Relaxed structures from a DFT study of these cases:
- butanoic acid adsorbed on bare Cu(111)
- the reaction nPrCOOH → C4H7O2* + H* (by O-H scission; nPrCOOH = butanoic acid) on bare Cu(111)
- the reaction nPrCOOH → C4H7O2* + H* (by C-H scission; nPrCOOH = butanoic acid) on bare Cu(111)

They can include metastable forms and reference structures, such as a clean host or a free molecule. Learned potentials proposed many of the starting structures, and made any amorphous part.

A molecule (C4H8O2), relaxed in r2SCAN+rVV10:
14
C4H8O2
C -1.673 0.323 0.429
C -0.708 -0.851 0.325
C 0.469 -0.561 -0.595
C 1.422 0.456 -0.032
O 1.48 0.819 1.115
O 2.269 0.922 -0.982
H -2.511 0.087 1.086
H -1.172 1.204 0.832
H -2.081 0.582 -0.551
H -1.234 -1.731 -0.053
H -0.327 -1.106 1.316
H 1.061 -1.464 -0.778
H 0.14 -0.219 -1.58
H 2.865 1.539 -0.533

A slab (C4Cu64H8O2), relaxed in r2SCAN+rVV10 with the first 32 atoms held:
78
Lattice="10.07 0 0 -5.035 8.7209 0 0 0 27.5" pbc="T T F"
Cu 0 1.454 6
Cu 2.518 1.454 6
Cu 5.035 1.454 6
Cu 7.552 1.454 6
Cu -1.259 3.634 6
Cu 1.259 3.634 6
Cu 3.776 3.634 6
Cu 6.294 3.634 6
Cu -2.518 5.814 6
Cu 0 5.814 6
Cu 2.518 5.814 6
Cu 5.035 5.814 6
Cu -3.776 7.994 6
Cu -1.259 7.994 6
Cu 1.259 7.994 6
Cu 3.776 7.994 6
Cu 1.259 0.727 8.056
Cu 3.776 0.727 8.056
Cu 6.294 0.727 8.056
Cu 8.811 0.727 8.056
Cu 0 2.907 8.056
Cu 2.518 2.907 8.056
Cu 5.035 2.907 8.056
Cu 7.552 2.907 8.056
Cu -1.259 5.087 8.056
Cu 1.259 5.087 8.056
Cu 3.776 5.087 8.056
Cu 6.294 5.087 8.056
Cu -2.518 7.267 8.056
Cu 0 7.267 8.056
Cu 2.518 7.267 8.056
Cu 5.035 7.267 8.056
Cu 2.509 0.006 10.097
Cu 5.024 0.005 10.092
Cu 7.545 0.006 10.096
Cu 10.065 0.006 10.095
Cu 1.252 2.183 10.093
Cu 3.766 2.184 10.094
Cu 6.286 2.185 10.099
Cu 8.805 2.186 10.1
Cu -0.009 4.363 10.089
Cu 2.51 4.379 10.126
Cu 5.027 4.364 10.098
Cu 7.546 4.365 10.102
Cu -1.269 6.548 10.091
Cu 1.264 6.538 10.122
Cu 3.757 6.538 10.129
Cu 6.287 6.547 10.095
Cu -0.008 1.461 12.145
Cu 2.507 1.459 12.135
Cu 5.024 1.461 12.136
Cu 7.545 1.466 12.137
Cu -1.266 3.64 12.146
Cu 1.232 3.625 12.122
Cu 3.778 3.62 12.125
Cu 6.29 3.636 12.14
Cu -2.525 5.821 12.141
Cu -0.034 5.813 12.11
Cu 5.053 5.814 12.119
Cu -3.783 8.002 12.135
Cu -1.271 8 12.132
Cu 1.237 8.021 12.113
Cu 3.777 8.026 12.118
Cu 2.498 5.808 12.243
H 0.74 4.845 14.278
O 2.714 6.09 14.287
H 0.884 8.392 14.776
O 0.847 5.223 15.188
C 1.944 5.953 15.234
H 6.396 1.171 15.553
H 3.257 8.273 15.629
C 6.211 0.112 15.737
C 2.409 8.148 16.308
H 5.355 0.024 16.411
C 2.184 6.649 16.539
H 3.078 6.199 16.981
H 1.342 6.466 17.206
H 2.691 8.604 17.26

A slab (C4Cu64H8O2), relaxed in r2SCAN+rVV10 with the first 32 atoms held:
78
Lattice="10.07 0 0 -5.035 8.7209 0 0 0 27.5" pbc="T T F"
Cu 0 1.454 6
Cu 2.518 1.454 6
Cu 5.035 1.454 6
Cu 7.552 1.454 6
Cu -1.259 3.634 6
Cu 1.259 3.634 6
Cu 3.776 3.634 6
Cu 6.294 3.634 6
Cu -2.518 5.814 6
Cu 0 5.814 6
Cu 2.518 5.814 6
Cu 5.035 5.814 6
Cu -3.776 7.994 6
Cu -1.259 7.994 6
Cu 1.259 7.994 6
Cu 3.776 7.994 6
Cu 1.259 0.727 8.056
Cu 3.776 0.727 8.056
Cu 6.294 0.727 8.056
Cu 8.811 0.727 8.056
Cu 0 2.907 8.056
Cu 2.518 2.907 8.056
Cu 5.035 2.907 8.056
Cu 7.552 2.907 8.056
Cu -1.259 5.087 8.056
Cu 1.259 5.087 8.056
Cu 3.776 5.087 8.056
Cu 6.294 5.087 8.056
Cu -2.518 7.267 8.056
Cu 0 7.267 8.056
Cu 2.518 7.267 8.056
Cu 5.035 7.267 8.056
Cu 2.507 0.005 10.096
Cu 10.063 0.005 10.093
Cu 1.249 2.183 10.097
Cu 3.765 2.184 10.095
Cu 6.287 2.185 10.098
Cu 8.805 2.182 10.095
Cu -0.007 4.36 10.091
Cu 2.509 4.361 10.091
Cu 5.026 4.365 10.102
Cu 7.544 4.364 10.1
Cu -1.269 6.545 10.097
Cu 3.771 6.544 10.091
Cu 6.283 6.545 10.101
Cu 1.25 6.559 10.12
Cu 0.002 8.718 10.128
Cu 2.496 8.718 10.126
Cu -0.009 1.457 12.135
Cu 2.504 1.459 12.135
Cu 5.016 1.486 12.117
Cu 7.553 1.477 12.126
Cu -1.269 3.637 12.137
Cu 1.251 3.635 12.131
Cu 3.764 3.639 12.142
Cu 6.284 3.646 12.14
Cu -2.534 5.817 12.14
Cu -0.021 5.798 12.109
Cu 2.525 5.802 12.112
Cu 5.024 5.82 12.147
Cu -3.789 8 12.145
Cu -1.297 7.994 12.121
Cu 3.788 7.992 12.124
Cu 1.264 7.998 12.242
H 2.96 7.001 14.302
O 0.862 8.02 14.278
H 0.234 5.018 14.78
O 2.567 6.885 15.204
C 1.363 7.425 15.23
H -1.252 4.426 15.503
H -1.264 6.924 15.468
C -0.341 4.989 15.713
C -0.663 6.39 16.211
H 0.249 4.43 16.443
C 0.601 7.215 16.5
H 0.321 8.201 16.879
H -1.256 6.342 17.127
H 1.238 6.721 17.233

A slab (C4Cu64H8O2), relaxed in r2SCAN+rVV10 with the first 32 atoms held:
78
Lattice="10.07 0 0 -5.035 8.7209 0 0 0 27.5" pbc="T T F"
Cu 0 1.454 6
Cu 2.518 1.454 6
Cu 5.035 1.454 6
Cu 7.552 1.454 6
Cu -1.259 3.634 6
Cu 1.259 3.634 6
Cu 3.776 3.634 6
Cu 6.294 3.634 6
Cu -2.518 5.814 6
Cu 0 5.814 6
Cu 2.518 5.814 6
Cu 5.035 5.814 6
Cu -3.776 7.994 6
Cu -1.259 7.994 6
Cu 1.259 7.994 6
Cu 3.776 7.994 6
Cu 1.259 0.727 8.056
Cu 3.776 0.727 8.056
Cu 6.294 0.727 8.056
Cu 8.811 0.727 8.056
Cu 0 2.907 8.056
Cu 2.518 2.907 8.056
Cu 5.035 2.907 8.056
Cu 7.552 2.907 8.056
Cu -1.259 5.087 8.056
Cu 1.259 5.087 8.056
Cu 3.776 5.087 8.056
Cu 6.294 5.087 8.056
Cu -2.518 7.267 8.056
Cu 0 7.267 8.056
Cu 2.518 7.267 8.056
Cu 5.035 7.267 8.056
Cu 2.509 0.005 10.098
Cu 5.023 0.004 10.092
Cu 7.544 0.005 10.097
Cu 10.065 0.006 10.095
Cu 1.251 2.183 10.094
Cu 3.766 2.183 10.094
Cu 6.285 2.184 10.1
Cu 8.803 2.186 10.102
Cu -0.01 4.363 10.091
Cu 2.509 4.378 10.125
Cu 5.027 4.364 10.099
Cu 7.545 4.365 10.102
Cu -1.27 6.548 10.091
Cu 1.264 6.538 10.122
Cu 3.757 6.537 10.127
Cu 6.287 6.547 10.095
Cu -0.009 1.461 12.143
Cu 2.505 1.459 12.136
Cu 5.022 1.458 12.138
Cu 7.542 1.465 12.139
Cu -1.268 3.64 12.148
Cu 1.23 3.625 12.124
Cu 3.777 3.618 12.123
Cu 6.289 3.635 12.14
Cu -2.526 5.821 12.142
Cu -0.035 5.814 12.113
Cu 5.053 5.814 12.118
Cu -3.784 8.002 12.136
Cu -1.272 8 12.134
Cu 1.235 8.02 12.116
Cu 3.776 8.024 12.115
Cu 2.496 5.809 12.239
H 0.727 4.918 14.293
O 2.766 6.052 14.276
H 2.488 8.659 14.86
O 0.889 5.247 15.212
C 2.033 5.904 15.25
C 7.828 0.129 15.893
H 8.559 0.939 15.863
H 4.263 7.276 15.985
H 6.95 0.485 16.439
C 3.378 7.6 16.539
C 2.381 6.449 16.601
H 1.454 6.735 17.103
H 2.788 5.605 17.172
H 3.705 7.825 17.557

A slab (C4Cu64H8O2), relaxed in r2SCAN+rVV10 with the first 32 atoms held:
78
Lattice="10.07 0 0 -5.035 8.7209 0 0 0 27.5" pbc="T T F"
Cu 0 1.454 6
Cu 2.518 1.454 6
Cu 5.035 1.454 6
Cu 7.552 1.454 6
Cu -1.259 3.634 6
Cu 1.259 3.634 6
Cu 3.776 3.634 6
Cu 6.294 3.634 6
Cu -2.518 5.814 6
Cu 0 5.814 6
Cu 2.518 5.814 6
Cu 5.035 5.814 6
Cu -3.776 7.994 6
Cu -1.259 7.994 6
Cu 1.259 7.994 6
Cu 3.776 7.994 6
Cu 1.259 0.727 8.056
Cu 3.776 0.727 8.056
Cu 6.294 0.727 8.056
Cu 8.811 0.727 8.056
Cu 0 2.907 8.056
Cu 2.518 2.907 8.056
Cu 5.035 2.907 8.056
Cu 7.552 2.907 8.056
Cu -1.259 5.087 8.056
Cu 1.259 5.087 8.056
Cu 3.776 5.087 8.056
Cu 6.294 5.087 8.056
Cu -2.518 7.267 8.056
Cu 0 7.267 8.056
Cu 2.518 7.267 8.056
Cu 5.035 7.267 8.056
Cu 2.508 0.007 10.091
Cu 5.03 0.006 10.091
Cu 7.545 0.004 10.097
Cu 10.06 0.004 10.093
Cu 1.251 2.184 10.102
Cu 3.767 2.184 10.103
Cu 6.286 2.182 10.095
Cu 8.803 2.182 10.095
Cu -2.526 4.377 10.126
Cu -0.008 4.365 10.097
Cu 2.509 4.366 10.1
Cu 5.026 4.366 10.098
Cu -3.773 6.538 10.126
Cu -1.28 6.538 10.121
Cu 1.253 6.548 10.092
Cu 3.768 6.548 10.094
Cu -0.01 1.456 12.143
Cu 2.506 1.458 12.149
Cu 5.024 1.457 12.143
Cu 7.543 1.455 12.135
Cu -1.251 3.616 12.115
Cu 1.254 3.637 12.139
Cu 3.759 3.637 12.14
Cu 6.264 3.617 12.117
Cu 0.014 5.822 12.114
Cu 2.507 5.823 12.14
Cu 5.001 5.82 12.124
Cu -3.791 8.023 12.127
Cu -1.264 8.023 12.113
Cu 1.25 8.003 12.133
Cu 3.766 8.002 12.136
Cu -2.532 5.835 12.236
O -2.443 5.447 14.265
H -2.409 7.776 14.302
H -0.019 4.428 14.862
C -2.213 6.147 15.247
O -2.213 7.466 15.222
H 0.336 3.012 15.839
H 7.963 3.523 15.936
C -0.016 4.044 15.887
C -1.402 4.126 16.512
H 0.714 4.625 16.457
C -1.924 5.557 16.593
H -1.229 6.219 17.116
H -2.867 5.601 17.15
H -1.382 3.712 17.524

A slab (C4Cu64H8O2), relaxed in r2SCAN+rVV10 with the first 32 atoms held:
78
Lattice="10.07 0 0 -5.035 8.7209 0 0 0 27.5" pbc="T T F"
Cu 0 1.454 6
Cu 2.518 1.454 6
Cu 5.035 1.454 6
Cu 7.552 1.454 6
Cu -1.259 3.634 6
Cu 1.259 3.634 6
Cu 3.776 3.634 6
Cu 6.294 3.634 6
Cu -2.518 5.814 6
Cu 0 5.814 6
Cu 2.518 5.814 6
Cu 5.035 5.814 6
Cu -3.776 7.994 6
Cu -1.259 7.994 6
Cu 1.259 7.994 6
Cu 3.776 7.994 6
Cu 1.259 0.727 8.056
Cu 3.776 0.727 8.056
Cu 6.294 0.727 8.056
Cu 8.811 0.727 8.056
Cu 0 2.907 8.056
Cu 2.518 2.907 8.056
Cu 5.035 2.907 8.056
Cu 7.552 2.907 8.056
Cu -1.259 5.087 8.056
Cu 1.259 5.087 8.056
Cu 3.776 5.087 8.056
Cu 6.294 5.087 8.056
Cu -2.518 7.267 8.056
Cu 0 7.267 8.056
Cu 2.518 7.267 8.056
Cu 5.035 7.267 8.056
Cu 7.545 0.006 10.094
Cu 10.06 0.007 10.095
Cu 1.248 2.185 10.095
Cu 3.77 2.185 10.098
Cu 6.289 2.184 10.095
Cu 8.803 2.184 10.097
Cu -0.008 4.361 10.09
Cu 2.509 4.366 10.102
Cu 5.028 4.364 10.1
Cu 7.547 4.362 10.093
Cu 1.254 6.545 10.091
Cu 3.767 6.546 10.101
Cu 6.286 6.545 10.097
Cu -1.266 6.56 10.121
Cu -2.513 8.719 10.127
Cu -0.019 8.719 10.125
Cu -0.013 1.46 12.138
Cu 2.498 1.487 12.117
Cu 5.038 1.479 12.123
Cu 7.545 1.458 12.137
Cu -1.266 3.636 12.133
Cu 1.247 3.641 12.142
Cu 3.767 3.646 12.139
Cu 6.287 3.639 12.14
Cu -2.536 5.799 12.113
Cu 0.008 5.802 12.112
Cu 2.507 5.821 12.147
Cu 5.02 5.817 12.137
Cu -3.813 7.997 12.115
Cu 1.272 7.992 12.127
Cu 3.764 8.001 12.143
Cu -1.252 7.996 12.239
H 0.37 6.89 14.301
O -1.612 8.12 14.276
H -3.684 6.46 14.841
O -0.005 6.862 15.217
C -1.134 7.543 15.25
H 4.964 6.824 15.803
C 6.037 6.634 15.864
H -3.486 8.718 15.94
H 6.186 5.709 16.428
C -3.299 7.803 16.507
C -1.795 7.572 16.595
H -1.55 6.643 17.117
H -1.306 8.378 17.155
H -3.679 7.973 17.518

A slab (C4Cu64H8O2), relaxed in r2SCAN+rVV10 with the first 32 atoms held:
78
Lattice="10.07 0 0 -5.035 8.7209 0 0 0 27.5" pbc="T T F"
Cu 0 1.454 6
Cu 2.518 1.454 6
Cu 5.035 1.454 6
Cu 7.552 1.454 6
Cu -1.259 3.634 6
Cu 1.259 3.634 6
Cu 3.776 3.634 6
Cu 6.294 3.634 6
Cu -2.518 5.814 6
Cu 0 5.814 6
Cu 2.518 5.814 6
Cu 5.035 5.814 6
Cu -3.776 7.994 6
Cu -1.259 7.994 6
Cu 1.259 7.994 6
Cu 3.776 7.994 6
Cu 1.259 0.727 8.056
Cu 3.776 0.727 8.056
Cu 6.294 0.727 8.056
Cu 8.811 0.727 8.056
Cu 0 2.907 8.056
Cu 2.518 2.907 8.056
Cu 5.035 2.907 8.056
Cu 7.552 2.907 8.056
Cu -1.259 5.087 8.056
Cu 1.259 5.087 8.056
Cu 3.776 5.087 8.056
Cu 6.294 5.087 8.056
Cu -2.518 7.267 8.056
Cu 0 7.267 8.056
Cu 2.518 7.267 8.056
Cu 5.035 7.267 8.056
Cu 2.509 0.001 10.095
Cu 5.027 0.003 10.101
Cu 7.544 0.003 10.102
Cu 10.063 0.002 10.095
Cu 1.25 2.199 10.127
Cu 3.769 2.184 10.097
Cu 6.286 2.185 10.1
Cu 8.802 2.186 10.097
Cu 0.003 4.358 10.125
Cu 2.497 4.357 10.121
Cu 5.029 4.368 10.093
Cu 7.544 4.368 10.095
Cu -1.27 6.545 10.093
Cu 1.249 6.548 10.09
Cu 3.772 6.546 10.092
Cu 6.286 6.544 10.099
Cu -0.028 1.438 12.117
Cu 2.524 1.436 12.117
Cu 5.031 1.455 12.138
Cu 7.539 1.456 12.136
Cu -1.292 3.64 12.125
Cu 3.791 3.64 12.114
Cu 6.284 3.641 12.14
Cu -2.528 5.821 12.137
Cu -0.015 5.844 12.125
Cu 2.513 5.844 12.111
Cu 5.026 5.82 12.136
Cu -3.786 7.996 12.136
Cu -1.269 7.997 12.144
Cu 1.248 7.999 12.148
Cu 3.767 7.998 12.142
Cu 1.244 3.656 12.24
O 1.351 3.313 14.277
H 1.326 5.646 14.292
H 3.851 2.439 14.839
C 1.585 4.029 15.246
O 1.549 5.347 15.209
H 4.269 1.014 15.78
H 1.819 1.42 15.939
C 3.884 2.033 15.856
H 4.603 2.627 16.427
C 2.506 2.054 16.505
C 1.923 3.46 16.591
H 2.599 4.155 17.096
H 0.99 3.467 17.167
H 2.562 1.643 17.516

A slab (C4Cu64H8O2), relaxed in r2SCAN+rVV10 with the first 32 atoms held:
78
Lattice="10.07 0 0 -5.035 8.7209 0 0 0 27.5" pbc="T T F"
Cu 0 1.454 6
Cu 2.518 1.454 6
Cu 5.035 1.454 6
Cu 7.552 1.454 6
Cu -1.259 3.634 6
Cu 1.259 3.634 6
Cu 3.776 3.634 6
Cu 6.294 3.634 6
Cu -2.518 5.814 6
Cu 0 5.814 6
Cu 2.518 5.814 6
Cu 5.035 5.814 6
Cu -3.776 7.994 6
Cu -1.259 7.994 6
Cu 1.259 7.994 6
Cu 3.776 7.994 6
Cu 1.259 0.727 8.056
Cu 3.776 0.727 8.056
Cu 6.294 0.727 8.056
Cu 8.811 0.727 8.056
Cu 0 2.907 8.056
Cu 2.518 2.907 8.056
Cu 5.035 2.907 8.056
Cu 7.552 2.907 8.056
Cu -1.259 5.087 8.056
Cu 1.259 5.087 8.056
Cu 3.776 5.087 8.056
Cu 6.294 5.087 8.056
Cu -2.518 7.267 8.056
Cu 0 7.267 8.056
Cu 2.518 7.267 8.056
Cu 5.035 7.267 8.056
Cu 0.004 0.009 10.14
Cu 5.029 0.003 10.09
Cu 7.546 0.024 10.112
Cu -1.248 2.171 10.122
Cu 1.239 2.177 10.115
Cu 3.77 2.186 10.087
Cu 6.288 2.184 10.08
Cu -0.024 4.354 10.115
Cu 2.512 4.365 10.086
Cu 5.051 4.353 10.111
Cu 7.543 4.363 10.077
Cu -1.265 6.543 10.094
Cu 1.254 6.543 10.09
Cu 3.77 6.545 10.087
Cu -3.787 6.563 10.124
Cu -2.539 8.715 10.119
Cu 5.016 1.449 12.115
Cu 2.545 1.479 12.097
Cu 3.771 3.643 12.123
Cu 1.26 3.665 12.113
Cu -2.512 5.814 12.106
Cu -0.004 5.821 12.131
Cu 2.504 5.818 12.13
Cu 5.01 5.796 12.115
Cu -1.24 7.99 12.12
Cu 1.246 7.997 12.132
Cu 3.733 7.978 12.105
Cu -0.002 1.466 12.215
Cu 7.517 1.459 12.171
Cu 6.282 3.636 12.181
Cu -1.283 3.659 12.169
Cu -3.776 7.97 12.224
H 7.535 2.915 13.11
O 0.198 1.407 14.17
O -3.765 8.155 14.176
C 0.813 0.466 14.75
H 3.212 1.586 14.663
C 3.316 1.706 15.75
H 4.386 1.705 15.965
H 2.916 2.69 16.007
C 1.082 0.598 16.229
H -2.038 8.344 16.2
C 2.592 0.594 16.495
H 0.622 1.52 16.585
H -4.422 8.473 16.738
H 2.752 0.699 17.571

A slab (C4Cu64H8O2), relaxed in r2SCAN+rVV10 with the first 32 atoms held:
78
Lattice="10.07 0 0 -5.035 8.7209 0 0 0 27.5" pbc="T T F"
Cu 0 1.454 6
Cu 2.518 1.454 6
Cu 5.035 1.454 6
Cu 7.552 1.454 6
Cu -1.259 3.634 6
Cu 1.259 3.634 6
Cu 3.776 3.634 6
Cu 6.294 3.634 6
Cu -2.518 5.814 6
Cu 0 5.814 6
Cu 2.518 5.814 6
Cu 5.035 5.814 6
Cu -3.776 7.994 6
Cu -1.259 7.994 6
Cu 1.259 7.994 6
Cu 3.776 7.994 6
Cu 1.259 0.727 8.056
Cu 3.776 0.727 8.056
Cu 6.294 0.727 8.056
Cu 8.811 0.727 8.056
Cu 0 2.907 8.056
Cu 2.518 2.907 8.056
Cu 5.035 2.907 8.056
Cu 7.552 2.907 8.056
Cu -1.259 5.087 8.056
Cu 1.259 5.087 8.056
Cu 3.776 5.087 8.056
Cu 6.294 5.087 8.056
Cu -2.518 7.267 8.056
Cu 0 7.267 8.056
Cu 2.518 7.267 8.056
Cu 5.035 7.267 8.056
Cu 2.511 0.021 10.122
Cu 5.028 0.003 10.085
Cu 7.546 0.024 10.114
Cu 10.063 0.002 10.092
Cu -1.262 2.186 10.081
Cu 1.267 2.178 10.119
Cu 6.285 2.19 10.083
Cu 5.031 4.344 10.138
Cu -0.021 4.355 10.11
Cu 2.531 4.358 10.119
Cu 7.543 4.367 10.083
Cu -1.266 6.544 10.083
Cu 1.256 6.539 10.084
Cu 3.771 6.538 10.09
Cu 6.286 6.539 10.089
Cu 3.754 2.2 10.164
Cu -0.022 1.439 12.106
Cu 5.067 1.422 12.081
Cu 1.222 3.648 12.099
Cu -2.52 5.836 12.115
Cu -0.014 5.823 12.12
Cu 2.504 5.85 12.112
Cu 5.038 5.838 12.122
Cu -3.802 7.974 12.122
Cu -1.252 7.976 12.114
Cu 1.254 7.99 12.127
Cu 3.763 7.999 12.128
Cu 2.468 1.416 12.229
Cu 7.558 1.455 12.181
Cu -1.269 3.638 12.18
Cu 6.318 3.642 12.166
Cu 3.8 3.688 12.276
H 7.552 2.905 13.124
O 2.675 1.489 14.276
C 3.67 3.67 14.359
H 1.52 3.9 14.397
C 3.66 2.24 14.49
H 2.409 5.412 14.522
H 4.714 0.71 14.778
O 4.837 1.672 14.84
H 4.584 4.102 14.767
C 2.409 4.364 14.852
C 2.274 4.307 16.373
H 2.214 3.272 16.714
H 1.373 4.825 16.706
H 3.135 4.776 16.854
